Relaxed point defects in Sn3S4 (C2/m)

Each is one defect in a periodic cell, named by the atoms that it adds and removes. Nearby atoms may have rearranged, and its site needn't be the most stable one. Unless it was free, the lattice is the bulk crystal's, which may come from another functional.

One interstitial K atom (KS32Sn24, charge +1), relaxed in r2SCAN+rVV10:
57
Lattice="2.3287 7.5315 -5.846 2.3287 -7.5315 -5.846 -12.6977 0 -6.7256" pbc="T T T"
Sn -4.758 0.029 -16.585
Sn -6.015 -1.812 -13.987
Sn -5.991 1.939 -13.826
S -3.453 0.023 -13.737
S -7.648 -3.767 -13.438
S -7.739 0.058 -13.363
S -7.699 3.766 -13.033
Sn -10.168 -3.763 -12.893
Sn -10.322 0.004 -12.586
Sn -10.459 3.768 -12.26
Sn -2.81 -1.86 -12.13
Sn -2.817 1.892 -12.129
S -5.357 -5.665 -11.341
S -5.356 -1.869 -11.34
S -5.33 1.856 -11.245
S -5.331 5.677 -11.24
S -9.591 -5.603 -11.109
S -9.574 -1.914 -11.122
S 2.119 0.062 -10.914
Sn -7.033 -3.766 -10.756
S -9.786 1.809 -10.835
S -9.787 5.725 -10.83
Sn -7.086 -0.03 -10.744
S -2.262 -3.766 -10.521
S -2.172 0.023 -10.524
Sn -6.934 3.763 -10.478
S -2.164 3.768 -10.519
Sn 0.363 1.936 -10.443
Sn 0.41 -1.814 -10.284
K -11.489 -3.74 -9.655
Sn -8.347 1.806 -8.14
Sn -8.318 -1.936 -7.971
S -5.784 -3.763 -7.899
Sn -1.012 -3.768 -7.933
S -5.782 -0.022 -7.891
S -5.685 3.766 -7.897
Sn -0.882 0.024 -7.696
Sn -0.902 3.766 -7.656
S 1.834 -5.712 -7.589
S 1.835 -1.817 -7.594
S -10.076 -0.056 -7.511
S 1.645 1.931 -7.318
S 1.628 5.613 -7.306
S -2.633 -5.673 -7.176
S -2.632 -1.858 -7.181
S -2.591 1.871 -7.084
S -2.593 5.659 -7.083
Sn -12.66 0.007 -6.725
Sn -5.145 -1.889 -6.283
Sn -5.138 1.861 -6.285
S -0.265 -3.766 -5.383
S -0.2 -0.061 -5.076
S -0.289 3.763 -4.987
S -4.501 -0.022 -4.678
Sn -1.967 -1.934 -4.606
Sn -1.915 1.807 -4.44
Sn -3.211 -0.025 -1.845

One interstitial K atom (KS32Sn24, charge -1), relaxed in r2SCAN+rVV10:
57
Lattice="2.3287 7.5315 -5.846 2.3287 -7.5315 -5.846 -12.6977 0 -6.7256" pbc="T T T"
Sn -4.859 0.009 -16.618
Sn -6.011 -1.844 -13.994
S -3.447 0.008 -13.756
Sn -5.968 1.932 -13.846
S -7.669 -3.763 -13.447
S -7.711 0.068 -13.389
S -7.691 3.769 -13.062
Sn -10.297 0.034 -12.573
Sn -10.303 7.497 -12.566
Sn -10.416 3.767 -12.301
Sn -2.825 1.89 -12.164
Sn -2.83 -1.841 -12.099
S -5.394 -5.672 -11.342
S -5.395 -1.853 -11.343
S -5.264 1.872 -11.271
S -5.267 5.664 -11.268
S -9.459 -5.852 -10.951
S -9.453 -1.676 -10.954
S 2.121 0.067 -10.9
Sn -7.114 -3.762 -10.817
Sn -7.191 -0.001 -10.776
S -9.808 1.851 -10.828
S -9.807 5.681 -10.825
S -2.313 -3.764 -10.49
S -2.197 0.032 -10.51
Sn -6.86 3.765 -10.499
S -2.15 3.768 -10.533
Sn 0.28 1.919 -10.422
Sn 0.441 -1.806 -10.242
K -11.354 -3.764 -9.769
Sn -8.342 1.847 -8.146
S -5.702 -3.763 -7.961
Sn -8.295 -1.926 -7.997
Sn -1.089 -3.767 -7.931
S -5.776 -0.006 -7.908
S -5.667 3.768 -7.871
S 1.791 -5.911 -7.652
S 1.788 -1.619 -7.655
Sn -0.792 0.04 -7.647
Sn -0.955 3.765 -7.626
S -10.043 -0.065 -7.539
S 1.695 1.962 -7.347
S 1.693 5.572 -7.345
S -2.649 -5.712 -7.183
S -2.649 -1.82 -7.185
S -2.605 1.864 -7.048
S -2.605 5.666 -7.05
Sn -5.154 -1.887 -6.317
Sn -5.158 1.846 -6.254
Sn 2.385 -3.767 -6.218
S -0.419 -3.766 -5.328
S -0.202 -0.066 -5.054
S -0.258 3.764 -4.967
S -4.526 -0.029 -4.664
Sn -2.048 -1.918 -4.581
Sn -1.884 1.802 -4.393
Sn -3.121 -0.042 -1.801
